Relaxed structures: I4/mcm SrS2(112) on Pna21 BiInO3(010)

1 cell of SrS2(112) on 1 of BiInO3(010), with [11-1] along [100]; the film is strained by +3.6% and −3.6% in the plane and −0.4% along its normal. The learned potential PET-MAD placed the film on the substrate, for up to three pairs of terminations. DFT then relaxed up to 6 Å on each side of the interface, with the rest of the substrate held and the rest of the film rigid, and the same atoms of each slab alone.

The interface (14 Bi, 14 In, 42 O, 28 S and 14 Sr atoms), relaxed in r2SCAN+rVV10:
112
Lattice="5.9716 0 0 0 8.3225 0 0 0 51.84" pbc="T T F"
O 4.521 7.03 6.727
O 4.237 1.939 6.871
O 5.772 4.326 7.246
Bi 3.586 3.946 7.431
Bi 3.062 8.303 7.396
In 0.108 2.243 7.842
In 0.149 6.371 7.79
O 0.465 0.245 8.425
O 2.163 6.227 8.386
O 1.917 2.888 8.65
O 4.623 3.124 9.318
O 3.402 0.262 9.574
O 5.121 6.324 9.699
In 3.037 6.462 10.328
In 2.985 2.256 10.387
Bi 0.399 4.254 10.447
Bi 5.676 0.025 10.469
O 2.676 4.474 11.086
O 0.992 2.202 11.292
O 1.297 7.114 11.489
O 4.215 7.118 12.108
O 3.966 2.22 12.304
O 5.694 4.45 12.559
Bi 2.635 0.013 13.209
In 5.971 2.306 13.204
Bi 3.336 4.175 13.194
In 0.001 6.467 13.2
O 0.278 0.289 13.845
O 2.005 6.381 14.099
O 1.757 2.957 14.296
O 4.743 2.957 14.917
O 4.991 6.381 15.114
O 3.264 0.289 15.368
Bi 5.621 0.013 16.004
In 2.985 2.306 16.009
Bi 0.35 4.175 16.018
In 2.987 6.467 16.013
O 2.708 4.45 16.654
O 0.981 2.22 16.908
O 1.229 7.118 17.105
O 4.215 7.118 17.726
O 3.966 2.22 17.923
O 5.694 4.45 18.177
Bi 2.635 0.013 18.827
In 5.971 2.306 18.822
Bi 3.336 4.175 18.813
In 0.001 6.467 18.818
O 0.278 0.289 19.463
O 2.005 6.381 19.717
O 1.757 2.957 19.914
O 4.726 2.954 20.54
O 5.002 6.384 20.73
O 3.294 0.286 20.968
Bi 5.615 0.023 21.608
In 2.963 2.295 21.621
Bi 0.315 4.192 21.638
In 2.992 6.429 21.606
O 2.664 4.428 22.296
O 0.943 2.216 22.455
O 1.311 7.186 22.751
O 4.164 7.049 23.322
O 3.898 2.17 23.569
O 5.6 4.447 23.737
In 5.922 2.295 24.346
Bi 3.16 4.066 24.459
In 5.802 6.471 24.515
Bi 2.519 8.111 24.453
O 0.311 0.292 24.955
O 1.773 6.284 25.325
O 1.57 2.975 25.528
S 4.969 3.147 26.84
S 4.54 6.161 26.944
Sr 1 0.988 27.297
Sr 1.356 4.942 27.301
S 4.03 8.18 27.294
S 3.389 2.919 28.179
S 1.733 7.189 29.413
Sr 3.872 0.852 30.209
S 0.889 1.941 30.198
S 0.883 4.05 30.218
Sr 3.926 5.072 30.165
S 0.136 7.114 30.818
S 4.368 2.974 32.347
Sr 0.573 0.894 33.022
Sr 0.576 5.049 33.026
S 3.565 6.079 33.022
S 3.555 8.188 33.026
S 2.753 2.969 33.7
S 1.018 7.135 35.196
Sr 3.198 0.888 35.874
S 0.215 1.917 35.87
S 0.205 4.027 35.874
Sr 3.194 5.055 35.871
S 5.375 7.13 36.548
S 3.64 2.974 38.044
Sr 5.816 0.894 38.719
Sr 5.82 5.049 38.723
S 2.837 6.079 38.718
S 2.827 8.188 38.723
S 2.025 2.969 39.397
S 0.343 7.137 40.872
Sr 2.499 0.891 41.584
S 5.468 1.922 41.558
S 5.459 4.019 41.561
Sr 2.494 5.056 41.58
S 4.71 7.133 42.252
S 2.888 2.978 43.813
Sr 5.224 0.925 44.321
Sr 5.226 5.024 44.321
S 2.194 6.082 44.413
S 2.185 8.192 44.418
S 1.234 2.974 45.118

The strained slab of I4/mcm SrS2(112) alone (28 S and 14 Sr atoms), relaxed in r2SCAN+rVV10:
42
Lattice="5.9716 0 0 0 8.3225 0 0 0 32" pbc="T T F"
S 5.179 2.971 6.787
S 4.21 6.073 7.469
S 4.212 8.192 7.471
Sr 1.167 0.909 7.556
Sr 1.167 5.032 7.556
S 3.484 2.971 8.064
S 1.687 7.132 9.623
Sr 3.903 0.891 10.278
S 0.936 1.917 10.321
S 0.937 4.022 10.322
Sr 3.904 5.05 10.276
S 0.084 7.13 10.999
S 4.377 2.972 12.475
Sr 0.582 0.892 13.15
S 3.574 6.076 13.149
Sr 0.585 5.047 13.153
S 3.564 8.186 13.153
S 2.763 2.967 13.827
S 1.027 7.133 15.323
Sr 3.207 0.886 16.002
S 0.224 1.915 15.997
S 0.214 4.025 16.002
Sr 3.203 5.053 15.998
S 5.384 7.128 16.676
S 3.649 2.972 18.172
Sr 5.825 0.892 18.847
S 2.846 6.076 18.846
Sr 5.829 5.047 18.85
S 2.836 8.186 18.85
S 2.034 2.967 19.524
S 0.352 7.135 21
Sr 2.508 0.889 21.712
S 5.477 1.92 21.685
S 5.468 4.017 21.688
Sr 2.503 5.054 21.708
S 4.719 7.131 22.38
S 2.897 2.976 23.94
Sr 5.233 0.923 24.448
Sr 5.235 5.022 24.448
S 2.203 6.079 24.541
S 2.194 8.19 24.545
S 1.243 2.971 25.245
